Relaxed structures: Dy on AlGaSb2(110)

The contact is strained to fit the semiconductor's face, in one or more orientations, and the learned potential PET-MAD chose the terminations. DFT then relaxed each cell, with the semiconductor's middle held.

A periodic cell with two interfaces (Al22Dy60Ga24Sb49), relaxed in r2SCAN:
155
Lattice="0 6.1521 0 -17.4329 0 0 -5.3144 -0.7522 41.5798" pbc="T T T"
Ga -17.433 0 1.09
Ga -13.075 0 1.09
Ga -8.716 0 1.09
Ga -4.358 0 1.09
Sb -15.254 1.532 1.09
Sb -10.896 1.532 1.09
Sb -6.537 1.532 1.09
Sb -2.179 1.532 1.09
Al -15.254 3.076 3.269
Al -10.896 3.076 3.269
Al -6.537 3.076 3.269
Al -2.179 3.076 3.269
Sb -17.433 4.62 3.269
Sb -13.075 4.62 3.269
Sb -8.716 4.62 3.269
Sb -4.358 4.62 3.269
Ga -17.433 0 5.448
Ga -13.075 0 5.448
Ga -8.716 0 5.448
Ga -4.358 0 5.448
Sb -15.254 1.532 5.448
Sb -10.896 1.532 5.448
Sb -6.537 1.532 5.448
Sb -2.179 1.532 5.448
Sb -8.535 4.572 7.517
Al -6.386 3.046 7.571
Al -15.371 3.21 7.58
Sb -13.055 4.576 7.592
Al -10.678 3.032 7.663
Al -2.375 2.989 7.711
Sb -4.414 4.764 7.724
Sb -17.606 4.682 7.774
Sb -9.752 1.226 9.725
Sb -2.877 1.325 9.822
Ga -12.231 5.856 9.845
Ga -9.869 4.503 9.995
Sb -15.165 2.411 10.12
Sb -6.306 2.708 10.202
Dy -7.143 5.749 10.165
Dy -12.202 2.772 10.318
Dy -15.039 5.555 10.304
Ga -18.155 5.742 10.311
Dy -3.593 4.553 10.867
Dy -17.968 2.797 11.044
Dy -8.653 2.856 12.224
Dy -4.806 1.548 12.447
Dy -11.282 5.808 12.504
Dy -14.653 2.701 13.095
Al -5.773 4.649 13.111
Dy -17.456 5.728 13.15
Sb -8.103 -0.041 13.173
Sb -11.52 2.662 13.342
Ga -2.51 3.106 13.545
Sb -14.341 5.762 13.562
Sb -3.003 5.784 13.828
Al -17.458 2.69 14.021
Dy -9.718 1.137 15.631
Dy -7.944 4.14 15.64
Dy -6.132 0.859 15.682
Dy -4.512 3.946 15.867
Dy -11.664 4.357 15.918
Dy -13.079 1.279 15.987
Dy -16.451 0.99 16.213
Dy -2.401 1.399 16.172
Dy -15.169 4.115 16.208
Dy -18.601 4.41 16.202
Dy -8.012 0.005 18.499
Dy -6.286 3 18.628
Dy -9.828 3.112 18.556
Dy -4.477 -0.06 18.766
Dy -11.463 0.015 18.859
Dy -14.795 0.089 19.028
Dy -16.742 3.107 19.041
Dy -13.162 3.125 19.013
Dy -2.806 3.114 19.048
Dy -18.36 0.022 19.119
Dy -8.097 4.143 21.283
Dy -9.725 1.227 21.425
Dy -6.398 1.008 21.512
Dy -2.903 1.017 21.748
Dy -4.705 4.062 21.712
Dy -16.654 1.062 21.77
Dy -18.475 4.056 21.871
Dy -14.866 4.167 21.851
Dy -11.406 4.39 22.048
Dy -13.018 1.28 22.071
Dy -8.503 -0.329 24.316
Dy -18.607 -0.031 24.418
Dy -4.81 0.045 24.381
Dy -7.044 2.89 24.444
Ga -13.494 3.22 24.447
Dy -14.961 0.063 24.552
Dy -10.575 2.491 24.587
Dy -16.51 3.059 24.796
Dy -20.34 3.155 24.772
Dy -11.612 5.525 25.525
Sb -5.142 2.095 26.653
Ga -18.131 3.962 26.873
Ga -9.117 4.367 26.976
Ga -14.072 4.644 26.965
Dy -17.238 0.641 27.21
Dy -13.759 1.675 27.174
Dy -6.047 5.08 27.246
Sb -20.344 5.488 27.208
Dy -9.069 1.375 27.461
Dy -19.987 2.337 28.443
Dy -11.641 4.276 29.055
Dy -16.225 3.79 29.199
Sb -11.656 1.183 29.309
Al -5.277 2.856 29.309
Sb -15.68 0.757 29.689
Sb -7.072 0.86 29.802
Dy -7.86 4.111 29.825
Dy -4.155 5.538 30.293
Sb -18.736 4.003 31.206
Al -20.971 2.365 31.338
Sb -14.052 4.455 31.361
Dy -18.258 0.891 31.452
Dy -9.586 0.917 31.567
Al -12.35 2.313 31.781
Al -15.01 1.988 31.89
Sb -10.007 3.942 31.867
Sb -5.76 3.621 32.159
Sb -20.568 0.875 33.822
Sb -7.483 0.964 33.84
Ga -18.519 5.225 33.84
Sb -16.194 0.776 33.948
Ga -14.005 5.368 33.907
Sb -11.839 0.775 33.981
Ga -5.367 5.49 33.969
Ga -9.562 5.435 34.112
Al -20.568 2.324 36.132
Al -16.21 2.324 36.132
Al -11.852 2.324 36.132
Al -7.494 2.324 36.132
Sb -18.389 3.868 36.132
Sb -14.031 3.868 36.132
Sb -9.673 3.868 36.132
Sb -5.314 3.868 36.132
Sb -20.568 0.78 38.311
Sb -16.21 0.78 38.311
Sb -11.852 0.78 38.311
Sb -7.494 0.78 38.311
Ga -18.389 5.4 38.311
Ga -14.031 5.4 38.311
Ga -9.673 5.4 38.311
Ga -5.314 5.4 38.311
Al -20.568 2.324 40.49
Al -16.21 2.324 40.49
Al -11.852 2.324 40.49
Al -7.494 2.324 40.49
Sb -18.389 3.868 40.49
Sb -14.031 3.868 40.49
Sb -9.673 3.868 40.49
Sb -5.314 3.868 40.49

A periodic cell with two interfaces (Al18Dy37Ga22Sb40), relaxed in r2SCAN:
117
Lattice="4.3582 6.1521 0 -8.7165 6.1521 0 1.4217 0.2889 41.5479" pbc="T T T"
Ga -4.358 6.152 1.09
Ga 0 6.152 1.09
Ga 4.358 6.152 1.09
Sb -6.537 7.684 1.09
Sb -2.179 7.684 1.09
Sb 2.179 7.684 1.09
Al -2.179 3.076 3.269
Al 2.179 3.076 3.269
Sb -4.358 4.62 3.269
Sb 0 4.62 3.269
Al -2.179 9.228 3.269
Sb -4.358 10.772 3.269
Ga -4.358 6.152 5.448
Ga 0 6.152 5.448
Ga 4.358 6.152 5.448
Sb -6.537 7.684 5.448
Sb -2.179 7.684 5.448
Sb 2.179 7.684 5.448
Sb -4.404 4.554 7.589
Sb 0.017 4.564 7.573
Al -2.216 9.176 7.649
Sb -4.325 10.811 7.607
Al -2.204 3.082 7.65
Al 2.246 3.053 7.704
Ga 0.104 0.253 9.611
Ga 0.039 6.158 9.672
Sb -2.294 7.572 9.8
Ga -4.444 5.876 9.886
Sb 2.171 7.768 9.895
Sb -6.309 7.85 10.029
Sb 0.027 4.654 11.844
Sb -4.053 11.17 11.835
Al -3.984 8.567 11.852
Sb -4.546 4.341 12.223
Al 1.753 8.196 12.601
Dy 0.484 1.792 12.711
Dy -1.172 7.359 12.76
Al -2.126 4.476 13.508
Dy 2.332 5.218 13.707
Dy -4.207 6.882 14.364
Dy -2.471 10.633 14.375
Ga -6.421 8.594 15.171
Dy 1.342 8.212 15.626
Sb 0.012 0.754 15.69
Sb -1.901 8.047 15.906
Dy -1.278 5.132 16.276
Sb -4.327 4.777 16.42
Sb 1.617 5.003 16.555
Dy -4.504 9.608 17.419
Dy -6.458 6.515 17.685
Dy 3.009 6.733 18.661
Dy -1.014 9.279 18.7
Ga -2.185 3.46 18.818
Dy -3.136 6.446 18.814
Dy 0.794 3.402 18.898
Ga -0.066 6.381 19.033
Dy -3.363 11.136 20.587
Dy -5.489 8.027 20.794
Dy 1.049 8.037 21.139
Dy -1.16 4.935 21.43
Dy -4.566 4.907 21.664
Dy -0.075 1.756 21.801
Dy 2.241 4.945 21.909
Dy -2.26 8.262 21.892
Dy -6.663 6.418 23.82
Dy -2.484 3.175 24.094
Dy -3.136 6.312 24.285
Dy 0.13 6.565 24.388
Dy -4.713 9.315 24.425
Dy 0.581 3.513 24.579
Dy -1.16 9.71 25.038
Dy 3.433 6.35 25.172
Ga -5.192 6.271 26.329
Ga -3.034 4.874 26.803
Ga -3.059 11.16 26.804
Ga 1.551 4.964 26.887
Dy 1.48 8.098 27.316
Dy 1.442 1.931 27.405
Dy -3.135 8.074 27.377
Dy -0.797 4.924 28.706
Dy 3.596 4.999 28.965
Dy -5.147 4.924 29.104
Sb -0.813 7.977 29.198
Sb -0.712 1.854 29.512
Sb -5.213 8.031 29.612
Sb -2.777 4.905 31.277
Dy 1.187 8.026 31.347
Sb 1.395 5.002 31.506
Dy -2.772 7.922 31.455
Sb -3.018 11.188 31.496
Al -0.567 3.305 31.748
Al -5.252 9.584 31.814
Al -0.762 10.204 32.627
Ga -3.806 5.792 33.777
Ga -7.371 6.381 33.836
Sb -0.81 1.806 33.936
Ga 1.346 6.388 33.925
Sb -5.239 8.022 33.925
Sb -0.93 7.845 33.956
Al -0.757 3.365 36.1
Sb -2.937 4.909 36.1
Sb 1.422 4.909 36.1
Al -5.116 9.517 36.1
Al -0.757 9.517 36.1
Sb -2.937 11.061 36.1
Sb -0.757 1.821 38.279
Ga -7.295 6.441 38.279
Ga -2.937 6.441 38.279
Ga 1.422 6.441 38.279
Sb -5.116 7.973 38.279
Sb -0.757 7.973 38.279
Al -0.757 3.365 40.458
Sb -2.937 4.909 40.458
Sb 1.422 4.909 40.458
Al -5.116 9.517 40.458
Al -0.757 9.517 40.458
Sb -2.937 11.061 40.458

A periodic cell with two interfaces (Al29Dy39Ga30Sb56), relaxed in r2SCAN:
154
Lattice="8.7165 6.1521 0 -8.7165 6.1521 0 -0.1286 -1.7298 40.9013" pbc="T T T"
Ga 0 0 1.09
Sb -2.179 1.532 1.09
Sb 2.179 1.532 1.09
Ga -4.358 6.152 1.09
Ga 0 6.152 1.09
Ga 4.358 6.152 1.09
Sb -2.179 7.684 1.09
Sb 2.179 7.684 1.09
Al -2.179 3.076 3.269
Al 2.179 3.076 3.269
Sb -4.358 4.62 3.269
Sb 0 4.62 3.269
Sb 4.358 4.62 3.269
Al -2.179 9.228 3.269
Al 2.179 9.228 3.269
Sb 0 10.772 3.269
Ga 0 0 5.448
Sb -2.179 1.532 5.448
Sb 2.179 1.532 5.448
Ga -4.358 6.152 5.448
Ga 0 6.152 5.448
Ga 4.358 6.152 5.448
Sb -2.179 7.684 5.448
Sb 2.179 7.684 5.448
Sb -0.01 10.708 7.545
Sb -4.359 4.61 7.629
Sb 0.003 4.637 7.604
Sb 4.306 4.557 7.616
Al -2.199 9.217 7.624
Al 2.114 3.019 7.676
Al -2.182 3.076 7.652
Al 2.194 9.211 7.651
Ga -0.034 -0.17 9.712
Ga 0.035 6.229 9.712
Ga 4.297 6.177 9.709
Ga -4.313 6.309 9.671
Sb -2.137 7.827 9.849
Sb -2.236 1.543 9.855
Sb 2.141 1.542 9.917
Sb 2.261 7.879 9.971
Sb -0.334 4.512 11.722
Dy -0.074 1.494 12.124
Sb -0.396 10.601 12.123
Sb -4.032 5.572 12.227
Dy -3.976 2.405 12.376
Sb 4.204 5.207 12.351
Dy 1.196 6.862 12.722
Dy -2.728 8.618 12.815
Al 1.885 3.794 13.095
Al -5.87 7.457 13.206
Al -7.548 5.565 14.082
Sb -1.777 2.479 14.522
Sb 2.676 8.957 14.57
Dy 6.633 5.58 14.807
Sb -1.205 6.781 14.762
Al -0.131 9.393 14.796
Al 3.537 6.211 14.921
Ga 4.08 3.117 15.114
Dy -4.191 5.779 15.222
Ga 1.614 4.636 15.474
Dy 1.172 1.817 15.727
Dy 4.817 8.102 16.73
Dy -1.05 4.477 16.801
Dy 1.16 7.277 16.802
Dy -2.138 8.912 16.847
Dy -7.091 4.622 16.926
Dy 3.653 4.976 17.632
Sb -4.882 7.778 17.652
Ga -4.032 4.448 18.103
Ga -0.068 0.573 18.339
Ga 6.358 5.668 18.345
Dy 1.319 3.079 19.154
Dy -1.915 2.694 19.445
Dy -2.376 6.378 19.439
Dy -0.397 9.813 19.541
Dy 2.783 8.921 19.563
Dy -6.259 6.159 20.012
Dy 5.077 3.147 20.178
Dy 0.973 6.227 20.19
Dy 4.601 6.528 20.81
Dy -0.71 0.471 21.482
Dy -3.842 4.023 21.735
Dy 2.722 4.059 22.244
Dy -1.08 7.479 22.445
Dy 1.216 10.232 22.475
Dy -0.476 3.919 22.619
Dy -4.611 7.034 22.832
Dy 5.937 4.24 23.412
Dy 2.366 7.459 23.762
Dy -2.787 1.753 24.249
Ga -2.603 5.223 24.255
Ga -5.307 4.431 24.358
Dy 1.091 0.67 24.731
Al 1.52 4.67 24.905
Al -2.509 7.716 24.954
Al -0.109 8.991 24.952
Sb 3.512 2.746 25.203
Ga 7.451 5.186 25.643
Sb -0.549 2.991 25.937
Sb -4.814 2.763 26.47
Dy 4.021 5.682 26.512
Dy -0.435 6.116 26.626
Dy -4.378 6.028 26.7
Sb -1.84 8.801 27.378
Al -0.363 0.519 27.521
Dy 1.834 3.114 27.929
Dy 1.169 9.422 27.865
Dy -2.466 3.013 28.429
Ga 4.699 3.852 28.665
Sb -6.693 6.207 28.665
Sb 1.925 6.35 28.762
Sb 6.148 6.167 28.923
Sb -2.522 5.984 29.107
Ga -0.179 4.757 29.245
Sb -0.072 9.17 30.898
Sb -4.537 3.037 30.953
Al 2.079 1.317 31.067
Sb -0.153 2.872 31.145
Sb 4.268 2.879 31.132
Al -2.489 1.374 31.242
Al -2.191 7.585 31.202
Al 2.05 7.577 31.155
Ga -4.473 4.399 33.224
Ga -0.083 10.514 33.194
Ga -0.118 4.458 33.322
Ga 4.225 4.454 33.291
Sb -6.658 5.948 33.263
Sb 6.45 5.912 33.316
Sb -2.301 5.953 33.297
Sb 2.057 5.965 33.272
Al -2.308 1.346 35.453
Al 2.05 1.346 35.453
Sb -4.487 2.891 35.453
Sb -0.129 2.891 35.453
Sb 4.23 2.891 35.453
Al -2.308 7.498 35.453
Al 2.05 7.498 35.453
Sb -0.129 9.043 35.453
Ga -4.487 4.422 37.633
Ga -0.129 4.422 37.633
Ga 4.23 4.422 37.633
Sb -6.666 5.954 37.633
Sb -2.308 5.954 37.633
Sb 2.05 5.954 37.633
Sb 6.409 5.954 37.633
Ga -0.129 10.574 37.633
Al -2.308 1.346 39.812
Al 2.05 1.346 39.812
Sb -4.487 2.891 39.812
Sb -0.129 2.891 39.812
Sb 4.23 2.891 39.812
Al -2.308 7.498 39.812
Al 2.05 7.498 39.812
Sb -0.129 9.043 39.812
